Relaxed structures from a DFT study of the gas-phase protolysis WH2Cp2 + HCOOH → WH2(HCOO)Cp + CpH

They can include metastable forms and fragments. Learned potentials proposed many of the starting structures.

A free molecule (6 C, 8 H, 2 O and 1 W atoms, singlet), relaxed in ωB97X-D3(BJ):
17
pbc="F F F"
W 0.513 -0.376 -0.037
C -1.607 -0.148 0.988
H -1.836 -0.47 2.002
C -1.727 -0.941 -0.171
H -2.097 -1.962 -0.207
C -1.252 -0.176 -1.291
H -1.267 -0.502 -2.33
C -0.839 1.126 -0.799
H -0.528 1.984 -1.394
C -1.038 1.102 0.63
H -0.782 1.901 1.325
H 0.492 -0.848 1.584
H 0.339 -2.005 -0.501
O 2.131 1.153 0.546
C 2.949 0.354 0.061
H 4.042 0.511 0.131
O 2.507 -0.702 -0.536

A free molecule (6 C, 8 H, 2 O and 1 W atoms, triplet), relaxed in ωB97X-D3(BJ):
17
pbc="F F F"
W 0.399 -0.556 -0.169
C -0.174 1.171 1.362
H -0.215 1.008 2.439
C -1.241 0.996 0.443
H -2.256 0.679 0.685
C -0.747 1.298 -0.868
H -1.318 1.249 -1.795
C 0.62 1.674 -0.752
H 1.28 1.962 -1.568
C 0.977 1.577 0.625
H 1.956 1.8 1.045
H 1.312 -1.045 -1.548
H 2.007 -0.582 0.401
O 0.268 -2.536 0.713
C -0.67 -2.852 -0.073
H -1.11 -3.866 -0.053
O -1.089 -1.978 -0.888

The reactants' complex (11 C, 14 H, 2 O and 1 W atoms, singlet), relaxed in ωB97X-D3(BJ):
28
pbc="F F F"
W 0.347 0.59 0.277
C 0.972 2.072 -1.422
H 0.935 3.153 -1.307
C -0.073 1.261 -1.925
H -1.046 1.619 -2.254
C 0.34 -0.106 -1.887
H -0.216 -0.967 -2.252
C 1.679 -0.117 -1.363
H 2.309 -0.998 -1.266
C 2.068 1.234 -1.056
H 3.034 1.57 -0.687
C -0.226 -1.308 1.391
H -0.768 -2.139 0.945
C 1.2 -1.131 1.405
H 1.923 -1.816 0.968
C 1.513 0.059 2.15
H 2.503 0.444 2.386
C 0.274 0.593 2.616
H 0.155 1.501 3.203
C -0.778 -0.234 2.155
H -1.839 -0.061 2.329
H 0.271 2.187 0.85
H -1.301 1.018 0.149
O -1.797 -2.716 -1.308
C -2.799 -2.047 -1.24
H -3.799 -2.411 -1.554
O -2.885 -0.799 -0.794
H -1.997 -0.45 -0.509
